Relaxed crystal structures

Fe2Ga5 (P4/mbm), relaxed in r2SCAN:
{"group": "P4/mbm", "cell": {"a": 8.74, "c": 2.658}, "sites": [["Fe", "4g", 0.1777, 0.6777, 0], ["Ga", "2c", 0, 0.5, 0.5], ["Ga", "8j", 0.064, 0.2049, 0.5]]}
